Relaxed structures: amorphous SiO2/HfO2 with an oxide layer of 50% Ba and 50% Eu

Each slab has the added oxide between SiO2 below and HfO2 above. Learned potentials melted, quenched and relaxed it. DFT then relaxed only its middle, for up to 12 steps.

A slab (Ba4Eu4Hf24O106Si24), relaxed in r2SCAN:
162
Lattice="10.5 0 0 0 10.5 0 0 0 29" pbc="T T F"
O 6.786 10.088 5.055
O 4.285 0.281 5.248
O 1.712 0.873 5.183
O 9.535 0.22 5.26
O 4.627 8.132 5.314
O 7.779 2.079 5.614
O 3.583 2.873 5.607
O 4.343 5.45 5.561
O 2.183 6.984 5.629
Si 5.308 9.598 5.665
Si 8.001 0.454 5.793
Si 3.167 1.306 5.816
O 9.868 6.897 5.939
Si 0.483 0.132 5.995
Si 3.774 6.914 6.026
O 8.024 4.979 6.206
O 0.832 9.074 6.268
Si 4.42 4.039 6.389
Si 0.841 7.464 6.417
Si 7.532 3.424 6.538
O 5.934 3.531 6.596
Si 8.569 6.41 6.828
O 7.524 7.674 7.07
O 5.565 9.463 7.262
O 7.997 10.326 7.322
O 0.487 0.898 7.441
O 3.092 1.121 7.421
O 3.866 6.94 7.67
Si 7.041 9.083 7.824
O 8.294 2.97 7.889
O 3.903 4.361 7.904
O 1.005 6.893 7.941
O 9.058 6.115 8.339
Si 1.804 0.98 8.386
O 0.057 4.096 8.586
Si 0.046 5.724 8.789
Si 3.947 5.738 8.777
Si 9.299 3.133 9.131
O 2.085 2.417 9.241
O 7.052 9.246 9.424
O 1.486 10.496 9.623
O 2.725 5.199 9.741
O 5.155 6.218 9.703
O 9.897 1.804 9.886
O 8.306 3.966 10.12
Si 2.676 3.562 10.241
O 5.504 0.879 10.357
O 0.136 5.875 10.404
O 4.839 8.834 10.522
Si 0.258 0.615 10.704
Si 6.133 9.891 10.668
O 4.162 3.148 10.781
Si 5.134 7.285 10.94
Ba 1.683 8.194 10.996
O 9.997 9.748 11.023
O 1.546 3.795 11.419
Si 5.235 2.052 11.484
O 6.617 7.214 11.546
Si 7.912 3.836 11.687
Si 0.318 4.814 11.705
O 6.78 2.655 11.785
O 3.892 6.963 11.922
O 1.014 1.096 12.046
O 6.813 9.91 12.11
O 9.528 3.924 12.228
O 7.215 4.983 12.54
O 0.758 5.983 12.718
O 4.495 1.531 12.812
Si 7.053 6.528 12.959
Ba 9.002 9.604 13.359
O 2.841 9.322 13.526
O 8.355 7.126 13.646
Eu 2.471 1.07 13.7
O 5.738 6.729 13.899
Hf 3.752 7.606 13.878
Si 0.891 6.224 14.338
O 2.486 6.303 14.602
O 0.316 7.694 14.734
O 0.027 5.05 15.061
Ba 5.801 0.147 15.205
O 1.089 1.558 15.497
O 4.49 8.151 15.617
O 4.127 2.162 15.751
O 4.775 4.89 15.849
Eu 9.84 2.958 15.939
Hf 5.811 6.626 16.008
Eu 9.122 6.781 15.977
O 7.989 1.585 16.075
O 7.463 5.336 16.223
O 7.3 8.19 16.172
Si 4.661 3.464 16.545
Ba 2.057 8.461 16.969
Eu 2.23 1.69 17.553
O 5.97 3.207 17.552
O 0.764 3.559 17.695
O 0.557 6.431 17.666
O 3.509 3.604 17.795
O 3.464 10.402 17.768
O 6.169 10.352 17.77
O 3.339 6.567 17.921
O 8.638 3.341 17.96
O 6.024 6.766 17.996
O 8.687 10.222 17.999
Hf 7.46 1.456 18.066
O 8.518 6.831 18.162
Hf 7.343 5.025 18.314
Hf 1.989 5.129 18.341
Hf 7.294 8.63 18.262
O 0.525 1.389 19.055
O 0.521 8.646 19.186
Hf 4.621 10.325 19.372
O 5.913 1.593 19.537
Hf 10.031 3.274 19.462
Hf 4.552 6.888 19.49
Hf 10.055 6.865 19.465
Hf 9.951 10.262 19.542
Hf 4.729 3.221 19.552
O 5.856 4.919 19.628
O 5.825 8.62 19.596
O 0.643 5.056 19.835
O 3.364 1.643 19.876
O 8.622 1.597 19.89
O 8.63 4.983 19.908
O 3.4 8.551 19.944
O 3.308 5.038 19.97
O 8.574 8.562 19.971
O 4.516 3.311 21.576
O 9.767 3.307 21.573
O 4.517 6.81 21.575
O 9.766 6.806 21.573
O 4.516 10.308 21.576
O 9.765 10.305 21.574
O 1.988 3.307 21.772
O 7.238 3.306 21.77
O 1.988 6.809 21.77
O 7.237 6.806 21.769
O 1.988 10.309 21.771
O 7.237 10.307 21.769
Hf 3.1 1.558 22.059
Hf 8.35 1.557 22.055
Hf 3.101 5.06 22.059
Hf 8.351 5.057 22.056
Hf 3.102 8.559 22.058
Hf 8.35 8.557 22.056
Hf 0.513 3.306 23.159
Hf 5.765 3.307 23.161
Hf 0.513 6.806 23.159
Hf 5.764 6.806 23.159
Hf 0.514 10.306 23.16
Hf 5.764 10.306 23.16
O 4.467 1.56 23.534
O 9.716 1.559 23.531
O 4.467 5.063 23.535
O 9.717 5.058 23.532
O 4.467 8.559 23.534
O 9.716 8.557 23.531
O 1.659 1.556 23.583
O 6.909 1.556 23.582
O 1.657 5.057 23.581
O 6.909 5.056 23.581
O 1.659 8.557 23.583
O 6.91 8.556 23.579

A slab (Ba4Eu4Hf24O106Si24), relaxed in r2SCAN:
162
Lattice="10.5 0 0 0 10.5 0 0 0 29" pbc="T T F"
O 10.209 9.089 5.088
O 7.659 10.104 5.078
O 9.969 1.146 5.175
O 5.818 1.536 5.193
O 5.078 9.391 5.153
O 4.571 6.675 5.269
O 2.568 8.235 5.288
O 1.618 2.688 5.438
O 4.926 4.071 5.639
Si 9.177 10.267 5.608
Si 6.171 0 5.654
O 2.42 5.132 5.679
Si 4.148 8.184 5.742
O 7.561 3.459 5.827
Si 1.2 8.951 5.802
O 1.77 10.483 5.814
Si 0.911 1.338 5.944
Si 6.017 2.934 6.032
Si 4.015 5.354 6.057
Si 1.333 4.062 6.273
O 10.188 4.301 6.279
Si 8.727 3.839 6.917
O 0.701 8.116 7.106
O 9.097 10.41 7.248
O 6.209 0.022 7.284
O 4.386 8.223 7.365
O 0.667 1.459 7.544
O 5.759 2.565 7.603
O 4.184 5.686 7.666
O 1.819 3.884 7.794
O 8.077 5.046 7.778
O 8.884 2.545 7.89
Si 9.695 1.157 8.134
Si 5.887 1.155 8.394
Si 4.749 7.035 8.425
O 6.361 6.863 8.635
Si 0.97 7.788 8.641
O 1.485 6.257 8.893
Si 7.386 5.702 9.042
O 4.52 0.811 9.202
Si 1.67 4.615 9.262
O 10.039 8.203 9.339
O 2.035 8.709 9.423
O 7.087 1.185 9.458
O 9.592 1.005 9.789
O 6.601 4.512 9.752
O 4.297 7.45 9.919
O 3.125 4.255 10.013
O 8.448 6.321 10.093
O 0.499 4.147 10.203
O 7.578 8.804 10.402
Si 8.92 7.843 10.479
Si 8.184 1.377 10.609
Si 3.054 8.262 10.621
Si 4.226 0.589 10.787
O 3.353 9.776 11.13
O 5.272 3.024 11.199
Si 6.634 3.885 11.236
O 3.215 1.776 11.331
O 7.967 2.86 11.291
Si 3.669 3.385 11.269
O 5.654 0.202 11.452
Si 6.878 9.619 11.663
O 8.108 0.279 11.842
O 2.738 7.406 11.911
O 9.615 7.837 11.918
Ba 0.591 10.004 12.062
Ba 9.849 5.08 12.213
O 6.633 5.045 12.329
Eu 4.919 6.609 12.57
O 3.394 4.159 12.658
O 6.305 8.545 12.711
O 0.638 1.945 14.331
Eu 2.953 2.834 14.454
O 0.471 9.714 14.526
O 2.832 0.575 14.556
O 4.68 6.804 14.616
O 10.079 4.924 14.744
Si 1.26 0.528 15.016
O 5.098 2.953 15.216
Ba 5.509 9.287 15.333
Ba 9.854 7.371 15.564
Eu 9.79 3.162 15.824
O 2.815 4.274 16.117
Eu 4.883 5.303 16.091
O 6.962 1.11 16.204
Si 6.299 2.585 16.219
O 7.348 3.858 16.153
O 7.385 7.719 16.155
O 1.178 0.914 16.586
O 0.456 3.283 17.721
O 5.811 2.799 17.812
O 3.562 6.168 17.817
O 3.483 9.369 17.84
O 6.15 5.89 17.941
O 8.719 5.895 17.893
O 0.992 6.134 17.927
O 8.712 9.481 17.874
O 8.518 2.468 18.012
O 0.964 9.239 18.043
O 6.189 9.467 17.961
O 3.065 2.376 18.116
Hf 2.209 4.308 18.052
Hf 7.493 7.714 18.096
Hf 2.241 0.504 18.224
Hf 7.557 0.595 18.244
Hf 7.515 4.293 18.343
Hf 2.278 7.708 18.433
Hf 4.641 2.478 19.491
Hf 10.07 2.567 19.451
O 3.7 4.306 19.549
Hf 4.851 6.007 19.514
Hf 10.124 5.958 19.46
Hf 4.871 9.448 19.473
Hf 10.056 9.441 19.462
O 9.008 7.702 19.602
O 3.751 0.627 19.714
O 9.014 0.714 19.681
O 1 0.828 19.779
O 6.256 0.814 19.817
O 8.948 4.246 19.791
O 3.71 7.742 19.841
O 6.22 4.237 19.936
O 1.009 4.263 19.932
O 6.237 7.703 19.872
O 1.005 7.672 20
O 5.097 2.494 21.569
O 10.346 2.492 21.565
O 5.1 5.993 21.568
O 10.351 5.995 21.568
O 5.1 9.496 21.57
O 10.349 9.497 21.568
O 2.375 2.494 21.767
O 7.625 2.493 21.765
O 2.379 5.992 21.766
O 7.628 5.993 21.763
O 2.378 9.494 21.766
O 7.626 9.494 21.772
Hf 1.264 0.743 22.051
Hf 6.514 0.743 22.054
Hf 1.264 4.244 22.052
Hf 6.514 4.243 22.051
Hf 1.266 7.743 22.051
Hf 6.515 7.743 22.053
Hf 3.85 2.493 23.156
Hf 9.101 2.492 23.152
Hf 3.852 5.992 23.155
Hf 9.101 5.992 23.153
Hf 3.852 9.494 23.154
Hf 9.104 9.492 23.156
O 5.148 0.745 23.527
O 10.399 0.744 23.525
O 5.147 4.242 23.525
O 10.397 4.243 23.523
O 5.149 7.742 23.526
O 10.399 7.745 23.524
O 2.706 0.744 23.578
O 7.958 0.745 23.58
O 2.705 4.244 23.581
O 7.956 4.243 23.576
O 2.708 7.744 23.577
O 7.957 7.741 23.579

A slab (Ba4Eu4Hf24O106Si24), relaxed in r2SCAN:
162
Lattice="10.5 0 0 0 10.5 0 0 0 30" pbc="T T F"
O 7.376 3.233 5.211
O 6.539 0.26 5.619
Si 7.037 1.801 5.996
O 9.09 5.178 6.111
O 6.461 5.6 6.165
Si 7.638 4.477 6.252
O 8.537 1.467 6.524
O 4.227 7.091 6.625
O 10.352 9.984 6.58
O 5.668 2.308 6.736
O 6.605 8.215 6.683
O 0.634 2.072 6.804
O 10.481 7.232 6.839
Si 6.073 9.755 6.835
Si 5.798 6.813 6.994
O 4.453 9.65 6.972
Si 9.944 0.983 7.11
O 2.06 8.692 7.106
O 3.15 3.108 7.201
O 0.946 4.693 7.213
Si 10.15 5.696 7.236
Si 3.575 8.362 7.442
Si 0.469 8.68 7.356
Si 1.544 3.213 7.542
O 7.687 3.846 7.75
Si 4.573 2.698 7.862
O 6.627 10.364 8.251
O 5.784 6.479 8.601
O 9.738 0.863 8.711
O 9.519 5.755 8.73
O 4.537 1.378 8.818
O 5.279 3.87 8.776
O 0.088 8.867 8.938
O 3.736 7.984 9.031
O 1.504 2.949 9.13
Si 6.876 3.673 9.134
Si 5.978 0.838 9.383
O 6.952 2.132 9.675
Si 0.143 10.368 9.665
Si 4.879 7.049 9.784
O 1.707 0.129 9.864
O 7.451 4.819 10.105
Si 8.863 5.728 10.222
O 1.749 5.044 10.531
O 5.633 0.055 10.744
Si 1.653 3.402 10.652
O 4.251 5.874 10.694
O 8.493 7.182 10.842
O 5.708 7.983 10.771
O 9.881 10.399 11.093
Eu 2.937 9.546 11.308
O 3.036 2.917 11.399
O 9.561 4.973 11.447
Si 2.782 5.896 11.437
O 0.473 2.919 11.637
O 2.362 7.406 11.726
Si 5.945 9.285 11.739
O 7.477 9.234 12.197
Si 8.425 7.883 12.364
Si 9.875 3.744 12.562
Si 10.389 10.041 12.586
Ba 6.802 4.883 12.713
O 8.54 2.883 12.838
O 9.905 8.468 12.774
O 4.751 9.315 12.791
O 1.493 10.115 12.78
O 2.866 5.046 12.858
Si 3.18 3.391 12.98
O 4.765 3.458 13.38
O 7.867 6.919 13.48
O 9.863 0.455 13.791
O 10.394 4.476 13.895
O 2.375 2.479 13.98
Ba 1.079 6.757 14.146
O 5.75 1.272 14.437
Eu 8.066 1.397 14.696
Si 5.466 2.817 14.739
Eu 1.304 0.858 15.019
O 6.888 3.533 15.018
O 2.071 9.358 15.408
Ba 4.812 9.524 15.445
O 7.452 9.741 15.352
O 4.369 3.148 15.903
O 9.792 7.368 16.196
O 9.66 2.017 16.432
Ba 9.1 4.768 16.402
O 2.444 6.669 16.68
Hf 8.344 8.683 16.653
O 9.911 9.982 16.812
O 2.972 1.067 16.927
Si 4.248 2.073 17.075
Eu 1.103 8.459 17.087
O 5.744 1.397 17.194
O 6.944 7.431 17.419
Hf 9.782 1.014 18.129
O 3.895 2.62 18.548
O 1.29 4.774 18.522
Hf 2.803 6.074 18.467
O 7.915 10.028 18.495
O 7.645 4.93 18.613
O 4.605 5.033 18.641
O 1.042 10.193 18.723
Hf 6.168 6.336 18.893
O 4.383 7.537 18.927
Hf 6.445 0.98 19.015
O 0.747 2.121 19.033
O 4.518 10.49 18.978
O 8.279 2.079 19.062
Hf 2.605 1.022 19.192
O 1.815 7.635 19.258
O 9.647 7.901 19.722
O 6.078 2.528 20.202
Hf 4.409 3.736 20.238
Hf 1.091 3.775 20.178
Hf 7.847 3.781 20.172
Hf 4.633 8.974 20.23
O 6.487 7.768 20.285
Hf 0.79 8.938 20.3
Hf 8.118 8.958 20.278
O 2.742 2.417 20.63
O 9.723 4.458 20.676
O 2.777 5.027 20.698
O 6.183 5.014 20.748
O 2.727 10.003 20.72
O 6.333 10.254 20.715
O 9.689 10.266 20.773
O 0.991 3.748 22.379
O 4.484 3.749 22.378
O 7.987 3.754 22.373
O 0.985 9 22.376
O 4.493 9.001 22.374
O 7.984 9.002 22.376
O 0.986 1.025 22.576
O 4.49 1.025 22.57
O 7.988 1.03 22.561
O 0.99 6.274 22.571
O 4.487 6.276 22.567
O 7.987 6.277 22.569
Hf 2.738 5.16 22.864
Hf 6.236 5.161 22.859
Hf 9.737 5.163 22.859
Hf 2.737 10.412 22.859
Hf 6.24 10.409 22.858
Hf 9.735 10.412 22.86
Hf 0.987 2.498 23.963
Hf 4.489 2.494 23.961
Hf 7.987 2.496 23.955
Hf 0.988 7.746 23.959
Hf 4.489 7.746 23.959
Hf 7.987 7.746 23.96
O 2.737 3.788 24.337
O 6.236 3.787 24.329
O 9.736 3.789 24.33
O 2.738 9.039 24.328
O 6.237 9.038 24.334
O 9.732 9.039 24.331
O 2.739 1.347 24.387
O 6.242 1.345 24.384
O 9.733 1.348 24.386
O 2.739 6.598 24.387
O 6.236 6.595 24.386
O 9.737 6.598 24.385

A slab (Ba4Eu4Hf24O106Si24), relaxed in r2SCAN:
162
Lattice="10.5 0 0 0 10.5 0 0 0 29" pbc="T T F"
O 6.931 1.698 5.074
O 6.355 4.455 5.304
O 7.755 9.486 5.299
O 8.863 3.273 5.423
O 6.727 7.056 5.574
Si 7.271 3.165 5.718
O 9.401 7.14 5.662
Si 6.895 0.259 5.876
O 0.881 2.665 5.912
O 5.298 10.439 5.878
O 4.234 6.1 5.989
Si 8.002 7.991 5.96
Si 5.842 5.8 6.119
O 1.516 6.285 6.127
O 3.029 1.208 6.496
O 3.01 3.944 6.519
Si 10.006 3.238 6.561
Si 2.876 5.554 6.712
Si 10.464 6.344 6.668
Si 2.219 2.569 6.83
O 10.113 4.796 7.006
Si 4.367 0.51 7.082
O 7.133 3.147 7.331
O 7.339 0.576 7.435
O 8.03 8.326 7.545
O 6.109 5.636 7.706
O 9.803 2.257 7.879
O 5.075 1.674 7.984
O 4.183 9.731 8.044
O 10.271 7.116 8.091
Si 6.678 1.872 8.202
O 2.779 5.827 8.312
O 1.797 2.549 8.41
Si 8.895 7.682 8.75
Si 6.434 6.453 9.08
O 5.821 7.982 9.127
Si 0.321 2.087 9.164
O 8.028 6.441 9.281
Si 4.404 8.762 9.353
O 6.965 1.91 9.76
O 0.815 0.777 9.852
Si 2.788 6.074 9.874
O 3.497 7.524 9.852
O 9.215 8.66 9.992
O 10.372 3.227 10.264
Ba 3.204 1.885 10.447
O 6.004 5.619 10.366
O 3.598 4.816 10.589
O 4.027 9.806 10.571
O 1.412 6.158 10.682
Si 6.842 2.148 11.383
Si 5.046 4.84 11.38
O 5.576 3.283 11.475
Si 9.295 8.71 11.64
O 8.244 2.818 11.836
Si 9.869 3.176 11.839
O 2.136 8.264 12.01
Si 3.232 9.441 12.004
Si 1.196 6.909 12.127
O 10.148 9.998 12.109
O 10.15 7.386 12.168
O 2.318 0.282 12.293
O 6.342 0.947 12.268
O 7.862 8.507 12.32
O 0.338 2.021 12.527
O 10.02 4.486 12.709
Si 0.708 0.464 12.847
O 5.008 5.492 12.81
O 4.386 9.047 13.012
Ba 7.952 5.972 13.315
O 1.791 6.186 13.414
Eu 6.576 9.681 13.828
Eu 3.746 7.173 14.163
O 0.869 0.242 14.419
Ba 5.308 3.163 14.556
O 8.401 0.023 14.677
Ba 1.328 4.031 14.936
O 6.076 7.383 14.895
O 4.935 0.45 15.032
O 6.916 4.979 15.584
O 4.282 5.573 15.603
O 3.284 2.587 15.945
Si 5.809 6.094 15.911
O 3.392 8.477 15.937
Hf 9.669 0.387 16.048
Eu 2.563 0.151 16.08
O 0.085 2.234 16.073
Si 5.732 0.579 16.429
O 6.664 1.908 16.368
O 0.594 9.534 16.636
O 6.451 9.693 16.768
O 5.662 6.622 17.518
O 4.662 0.941 17.649
O 8.817 9.342 17.592
O 8.908 1.6 17.706
O 1.748 4.111 17.691
O 8.903 4.132 17.805
O 1.692 6.896 17.824
Hf 3.553 7.879 17.837
O 1.821 1.526 17.91
Hf 3.462 2.877 17.922
O 5.341 3.797 17.884
O 8.815 6.936 17.946
Hf 7.252 2.985 18.015
Hf 0.075 2.891 18.084
Hf 0.011 8.167 18.079
Hf 7.068 8.261 18.2
O 2.654 9.529 18.331
O 5.049 8.84 18.736
Eu 8.858 0.216 19.377
Hf 5.343 5.339 19.39
Hf 1.788 5.483 19.35
Hf 8.856 5.523 19.389
Hf 5.359 0.167 19.481
Hf 1.759 0.342 19.501
O 3.516 4.295 19.507
O 0.252 9.498 19.518
O 6.845 1.645 19.573
O 0.092 4.367 19.6
O 7.119 4.355 19.594
O 3.61 6.777 19.706
O 7.074 9.536 19.718
O 0.163 1.696 19.85
O 6.99 6.844 19.837
O 3.604 1.39 19.893
O 0.07 6.864 19.871
O 1.821 0.448 21.533
O 5.324 0.448 21.532
O 8.819 0.442 21.53
O 1.815 5.697 21.531
O 5.322 5.699 21.528
O 8.824 5.692 21.529
O 1.822 2.973 21.721
O 5.321 2.974 21.719
O 8.821 2.968 21.725
O 1.821 8.223 21.722
O 5.321 8.225 21.72
O 8.823 8.219 21.722
Hf 0.071 1.854 22.014
Hf 3.571 1.857 22.014
Hf 7.07 1.855 22.015
Hf 0.07 7.103 22.015
Hf 3.57 7.109 22.011
Hf 7.07 7.106 22.01
Hf 1.821 4.441 23.113
Hf 5.321 4.442 23.11
Hf 8.821 4.44 23.113
Hf 1.821 9.69 23.114
Hf 5.322 9.691 23.113
Hf 8.821 9.688 23.113
O 0.069 0.48 23.485
O 3.571 0.482 23.485
O 7.071 0.482 23.489
O 0.072 3.289 23.54
O 3.572 3.292 23.539
O 7.068 3.292 23.54
O 0.068 5.73 23.49
O 3.569 5.733 23.481
O 7.07 5.733 23.481
O 0.072 8.539 23.541
O 3.572 8.54 23.541
O 7.07 8.54 23.536

A slab (Ba4Eu4Hf24O106Si24), relaxed in r2SCAN:
162
Lattice="10.5 0 0 0 10.5 0 0 0 30" pbc="T T F"
O 0.493 5.216 5.315
O 2.573 7.153 5.503
O 10.473 7.84 5.758
O 10.097 2.412 5.919
Si 1.056 6.641 5.941
O 5.292 7.533 6.023
O 3.752 9.564 6.055
O 7.954 8.522 6.168
Si 0.107 3.94 6.307
O 7.368 5.939 6.383
Si 3.743 7.962 6.355
O 5.491 1.182 6.522
Si 6.806 7.455 6.639
O 10.063 10.273 6.645
Si 9.496 8.738 6.711
O 2.925 1.389 6.794
Si 4.159 0.345 6.947
Si 9.605 1.288 7.027
O 1.523 3.655 7.011
O 8.011 1.134 7.055
O 6.892 3.44 7.176
O 9.396 4.462 7.245
Si 7.82 4.749 7.408
Si 6.64 1.864 7.453
O 1.114 6.364 7.533
Si 2.595 2.684 7.685
O 3.295 7.754 7.92
O 3.906 3.559 8.004
O 6.683 7.696 8.25
O 9.544 8.254 8.272
O 10.08 1.79 8.521
O 5.128 5.672 8.472
O 4.412 10.347 8.484
Si 2.109 6.927 8.665
O 7.615 5.301 8.927
O 6.284 1.548 9.018
O 2.072 2.208 9.121
Si 4.027 4.717 9.125
Si 6.416 6.373 9.135
O 2.749 5.692 9.456
Si 5.156 0.611 9.745
Si 0.545 2.367 9.688
Si 10.156 7.828 9.708
O 1.327 7.918 9.671
O 0.24 3.901 10.022
O 9.848 6.33 10.133
O 4.142 1.51 10.603
O 4.252 4.108 10.6
O 6.286 6.724 10.682
O 9.709 8.879 10.836
O 5.785 10.081 10.814
O 0.432 1.456 11.023
Si 10.175 5.025 11.111
Si 4.01 2.799 11.593
O 8.867 4.497 11.824
Ba 2.864 7.153 11.98
O 0.895 5.444 12.117
O 2.455 2.721 12.231
Si 6.728 6.978 12.225
Si 9.04 8.856 12.309
Si 6.232 9.852 12.39
O 7.879 9.98 12.369
Si 1.15 1.702 12.46
O 8.268 7.415 12.498
O 5.806 8.264 12.634
O 5.031 2.871 12.78
O 1.725 0.288 13.001
O 6.239 5.667 13.028
Ba 7.639 3.032 13.218
O 10.168 9.131 13.416
O 0.17 2.355 13.548
O 5.71 0.259 13.553
O 3.596 5.514 13.875
O 2.184 8.501 14.043
Si 1.096 9.68 14.042
Eu 1.4 4.358 14.128
Si 5.176 5.442 14.276
Ba 4.288 1.587 15.083
O 5.681 4.134 15.112
O 5.393 6.733 15.286
O 1.21 6.058 15.476
O 0.823 10.385 15.486
O 2.061 2.652 15.612
O 10.085 3.912 15.671
Eu 3.112 7.33 15.777
Hf 0.313 2.082 16.169
O 9.588 7.727 16.482
Hf 10.183 5.783 16.733
O 4.274 9.383 16.793
O 9.285 0.479 17.01
Ba 6.972 8.93 17.02
Eu 5.869 5.311 17.054
Hf 0.078 9.254 17.306
O 8.254 5.351 17.423
O 3.738 5.826 17.38
O 1.808 8.212 17.393
O 0.032 2.529 18.07
O 0.775 5.646 18.409
Hf 3.168 9.453 18.383
O 1.405 0.042 18.477
O 6.849 0.646 18.596
Hf 8.626 1.637 18.612
O 6.471 6.915 18.727
O 6.02 4.065 18.872
Hf 2.804 5.788 19.111
O 9.968 8.635 19.11
Hf 7.795 5.179 19.401
O 3.747 7.824 19.398
O 3.125 3.862 19.484
O 4.085 0.252 19.594
O 8.655 3.409 19.597
O 9.277 0.672 20.084
Eu 0.361 3.867 20.093
Hf 5.829 0.411 20.325
Hf 0.654 0.31 20.362
O 9.284 5.942 20.412
Hf 5.439 7.294 20.423
Hf 4.903 3.902 20.493
Hf 0.13 7.343 20.48
O 4.146 5.757 20.662
O 1.464 5.864 20.844
O 1.35 2.042 20.933
O 6.178 2.247 20.939
O 6.417 9.063 20.869
O 6.559 5.572 20.981
O 1.356 9.027 20.963
O 0.108 0.384 22.566
O 5.358 0.387 22.57
O 0.109 3.885 22.562
O 5.358 3.89 22.572
O 0.107 7.384 22.563
O 5.357 7.387 22.573
O 2.638 0.383 22.77
O 7.887 0.383 22.756
O 2.639 3.882 22.766
O 7.888 3.883 22.758
O 2.638 7.385 22.768
O 7.884 7.381 22.764
Hf 6.773 2.132 23.048
Hf 1.525 5.633 23.048
Hf 6.773 9.133 23.05
Hf 1.525 2.133 23.052
Hf 6.771 5.631 23.055
Hf 1.524 9.132 23.051
Hf 9.358 0.381 24.148
Hf 9.361 3.88 24.147
Hf 9.361 7.379 24.149
Hf 4.112 0.383 24.158
Hf 4.11 3.883 24.159
Hf 4.11 7.383 24.16
O 0.156 2.136 24.522
O 5.408 2.136 24.524
O 0.156 5.63 24.519
O 5.407 5.634 24.534
O 0.157 9.129 24.522
O 5.409 9.136 24.529
O 2.965 2.133 24.583
O 8.214 2.131 24.571
O 2.965 5.634 24.579
O 8.215 5.629 24.577
O 2.966 9.134 24.582
O 8.216 9.134 24.572

A slab (Ba4Eu4Hf24O106Si24), relaxed in r2SCAN:
162
Lattice="10.5 0 0 0 10.5 0 0 0 30" pbc="T T F"
O 1.396 0.926 5.477
O 4.021 1.155 5.519
O 2.792 8.955 5.524
O 6.609 2.054 5.673
O 0.823 3.657 5.782
Si 2.76 0.124 5.937
O 9.337 1.757 5.924
O 4.731 3.863 6.047
O 4.261 6.503 5.974
Si 0.438 2.083 6.167
Si 5.057 2.26 6.205
O 1.676 6.366 6.372
Si 2.963 7.455 6.355
O 9.622 5.495 6.584
Si 7.914 2.068 6.678
Si 0.707 5.04 6.721
Si 5.08 5.308 6.772
O 6.716 5.609 6.785
O 8.079 3.522 7.382
Si 8.201 5.135 7.354
O 2.84 0.066 7.557
O 0.707 1.94 7.749
O 5.08 1.998 7.818
O 3.342 8.028 7.832
O 7.493 1.018 7.868
O 5.368 9.921 8.131
O 1.086 4.467 8.233
O 4.499 5.243 8.302
Si 3.788 9.513 8.325
Si 6.01 0.874 8.547
O 8.447 5.785 8.811
Si 0.792 3.009 8.952
O 9.909 2.807 9.832
O 9.556 8.016 9.836
O 2.006 2.602 9.908
Si 4.69 5.355 9.886
O 3.538 9.474 9.906
O 9.556 0.144 10.067
O 5.985 1.125 10.112
Si 8.82 6.594 10.177
O 4.306 6.864 10.324
O 6.133 4.866 10.428
O 3.614 4.424 10.632
Si 9.487 1.584 10.863
Si 4.214 8.376 10.875
Si 9.693 9.261 10.878
O 7.447 6.977 10.977
Si 2.93 3.038 11.15
O 5.713 8.859 11.211
O 9.768 5.91 11.331
O 7.999 1.654 11.53
Si 6.386 1.555 11.62
O 3.825 1.776 11.565
O 0.594 9.203 11.707
Si 7.012 8.207 11.942
O 8.384 9.146 11.945
Si 6.42 4.539 12.02
O 3.094 8.274 12.037
O 10.483 1.476 12.089
O 5.963 3.011 12.18
O 2.27 3.487 12.516
O 7.938 4.594 12.53
O 5.629 0.58 12.727
Si 1.905 9.192 12.717
Ba 2.332 5.921 12.837
O 5.462 5.486 12.912
Si 9.279 5.463 12.888
O 2.683 0.079 12.989
Si 4.04 1.046 13.032
O 6.511 7.823 13.424
O 10.433 4.539 13.515
Eu 0.713 2.519 13.743
O 9 6.625 13.956
O 1.394 8.444 14.027
Si 5.601 6.601 14.156
O 3.934 1.678 14.496
O 4.081 6.976 14.465
Ba 9.467 9.218 14.629
O 10.338 1.289 15.255
O 6.41 6.043 15.407
Eu 8.389 5.984 16.252
Ba 2.438 7.582 16.287
Eu 4.179 1.15 16.712
Ba 7.77 1.589 16.673
O 9.847 7.573 16.652
O 5.742 9.987 16.753
O 9.216 4.04 16.987
O 2.418 10.074 17.109
O 9.437 10.225 17.139
Eu 0.772 1.112 17.195
O 2.509 2.703 17.471
O 5.618 2.766 17.589
Hf 9.639 8.667 18.284
O 7.658 7.935 18.358
Hf 5.962 9.172 18.514
O 4.082 7.918 18.592
O 7.622 5.345 18.72
O 1.072 7.845 18.659
O 0.787 5.191 18.82
O 4.243 0.063 18.943
O 7.334 0.09 18.88
Hf 9.441 4.15 18.941
Hf 2.364 3.921 19.048
O 4.162 4.942 18.95
Hf 6.058 3.963 19.076
O 0.696 10.289 19.12
O 0.25 2.58 19.153
Hf 2.541 9.238 19.177
O 7.969 2.817 19.327
O 9.482 7.717 20.223
O 2.582 2.439 20.346
Hf 4.236 6.604 20.326
Hf 7.659 6.721 20.28
O 5.945 7.782 20.321
Hf 7.505 1.202 20.45
O 5.713 2.541 20.421
Hf 0.799 6.628 20.355
Hf 0.744 1.181 20.499
Hf 4.234 1.232 20.547
O 2.543 7.773 20.665
O 9.435 5.218 20.794
O 5.982 5.303 20.837
O 9.379 0.491 20.927
O 2.401 5.246 20.861
O 2.47 10.479 20.919
O 5.883 0.039 21.012
O 0.673 1.226 22.546
O 4.183 1.226 22.548
O 7.672 1.227 22.549
O 0.677 6.477 22.546
O 4.181 6.475 22.547
O 7.675 6.477 22.547
O 0.677 3.946 22.735
O 4.179 3.945 22.737
O 7.681 3.947 22.739
O 0.673 9.198 22.75
O 4.177 9.197 22.747
O 7.671 9.196 22.748
Hf 2.429 5.06 23.024
Hf 5.929 5.063 23.024
Hf 9.429 5.061 23.026
Hf 2.425 10.308 23.03
Hf 5.925 10.313 23.036
Hf 9.421 10.31 23.033
Hf 0.675 2.474 24.129
Hf 4.177 2.474 24.131
Hf 7.677 2.475 24.133
Hf 0.674 7.72 24.136
Hf 4.175 7.721 24.136
Hf 7.672 7.721 24.137
O 2.425 1.175 24.502
O 5.926 1.178 24.512
O 9.422 1.175 24.505
O 2.426 3.616 24.549
O 2.425 6.421 24.502
O 5.926 6.423 24.506
O 9.425 6.423 24.504
O 5.928 3.621 24.55
O 9.43 3.619 24.555
O 2.425 8.864 24.558
O 5.922 8.868 24.564
O 9.421 8.865 24.56
